Relaxed surfaces of CaS (F-43m)

Miller indices refer to the conventional cell with roughly a = 6.3 Å. A slab's termination, or an adsorbate's site, needn't be the most stable one. Unless it was free, the lattice is the bulk crystal's, which may come from another functional.

A (110) slab (7 Ca and 7 S atoms), relaxed in r2SCAN:
14
Lattice="4.4444 0 0 0 6.2853 0 0 0 28.3531" pbc="T T F"
S 2.222 1.545 7.519
Ca 0 0.166 7.708
Ca 2.222 3.111 9.7
S 0 4.689 9.733
S 2.222 1.547 11.947
Ca 0 6.259 11.964
Ca 2.222 3.11 14.177
S 0 4.681 14.177
S 2.222 1.547 16.407
Ca 0 6.259 16.389
S 0 4.689 18.62
Ca 2.222 3.111 18.653
Ca 0 0.166 20.645
S 2.222 1.545 20.834

A (211) slab (24 Ca and 24 S atoms), relaxed in r2SCAN with the first 16 atoms held:
48
Lattice="8.8888 0 0 0 10.8865 0 0 0 29.1328" pbc="T T F"
Ca 2.222 0 12.642
Ca 6.667 0 12.642
S 2.222 8.165 12.642
S 6.667 8.165 12.642
S 0 4.536 13.925
S 4.444 4.536 13.925
Ca 0 7.258 13.925
Ca 4.444 7.258 13.925
S 2.222 0.907 15.208
S 6.667 0.907 15.208
Ca 2.222 3.629 15.208
Ca 6.667 3.629 15.208
Ca 0 0 16.491
Ca 4.444 0 16.491
S 0 8.165 16.491
S 4.444 8.165 16.491
S 2.233 0.676 7.995
S 6.677 0.676 7.995
Ca 0.019 2.328 8.577
Ca 4.464 2.328 8.577
Ca 0.007 10.016 8.8
Ca 4.451 10.016 8.8
S 4.439 7.427 8.977
S 8.883 7.427 8.977
S 2.212 3.905 10.009
S 6.656 3.905 10.009
Ca 2.217 6.728 10.169
Ca 6.661 6.728 10.169
S 0.002 0.795 11.213
S 4.446 0.795 11.213
Ca 4.433 3.472 11.547
Ca 8.877 3.472 11.547
S 2.224 4.507 17.822
S 6.668 4.507 17.822
Ca 2.222 7.265 17.802
Ca 6.667 7.265 17.802
Ca 0.002 3.499 19.044
Ca 4.446 3.499 19.044
S 0 0.773 19.091
S 4.444 0.773 19.091
Ca 2.222 10.633 20.194
Ca 6.666 10.633 20.194
S 2.222 8.078 20.348
S 6.667 8.078 20.348
Ca 2.225 5.677 21.435
Ca 6.669 5.677 21.435
S 0.003 4.263 21.566
S 4.447 4.263 21.566

A (210) slab (22 Ca and 22 S atoms), relaxed in r2SCAN with the first 22 atoms held:
44
Lattice="7.6979 0 0 -2.566 11.4753 0 0 0 30.4798" pbc="T T F"
S 0 1.721 11.726
S 2.566 7.459 11.726
Ca 5.132 1.148 12.429
Ca 0 6.885 12.429
S 3.849 3.443 13.132
S -1.283 9.18 13.132
Ca 1.283 2.869 13.834
Ca 3.849 8.606 13.834
S 0 5.164 14.537
S 2.566 10.902 14.537
Ca 5.132 4.59 15.24
Ca 0 10.328 15.24
S 1.283 1.148 15.943
S 3.849 6.885 15.943
Ca 6.415 0.574 16.645
Ca 1.283 6.311 16.645
S 5.132 2.869 17.348
S 0 8.606 17.348
Ca 2.566 2.295 18.051
Ca 5.132 8.033 18.051
S 1.283 4.59 18.753
S 3.849 10.328 18.753
S 6.46 3.574 7.458
Ca 5.393 6.008 8.212
Ca 4.425 2.3 8.458
S 2.968 4.499 8.87
S 5.243 8.903 8.978
Ca 0.394 3.587 9.57
Ca 2.758 9.193 9.706
S 3.922 0.072 10.112
S -1.185 5.498 10.57
Ca -1.305 10.707 10.809
Ca 3.945 5.257 11.248
Ca 6.417 4.005 19.348
Ca 1.187 9.732 19.549
S 2.383 0.607 20.236
S 5.463 6.355 20.218
Ca 7.449 0.352 20.727
Ca 2.841 5.947 20.736
S 6.087 2.486 21.546
S 1.291 7.982 21.506
Ca 3.465 2.302 22.062
Ca -0.202 5.88 22.105
S 1.97 4.338 22.669

A (331) slab (11 Ca and 11 S atoms), relaxed in r2SCAN with the first 10 atoms held:
22
Lattice="4.4444 0 0 2.2222 9.6863 0 0 0 29.8" pbc="T T F"
S 2.222 2.549 11.836
Ca 4.444 1.02 12.196
S 4.444 6.118 13.278
Ca 2.222 4.588 13.638
S 0 0 14.72
Ca 4.444 8.157 15.08
S 2.222 3.569 16.162
Ca 4.444 2.039 16.522
S 4.444 7.137 17.604
Ca 2.222 5.608 17.964
S 2.222 1.263 7.665
Ca 2.222 9.668 8.056
S 4.444 5.029 9.005
Ca 2.222 3.533 9.155
S 2.222 8.591 10.531
Ca 4.444 7.042 10.685
S 4.444 1.069 19.109
Ca 4.444 9.21 19.345
Ca 4.444 3.13 20.71
S 2.222 4.622 20.652
S 4.444 8.347 21.909
Ca 2.222 6.984 22.005
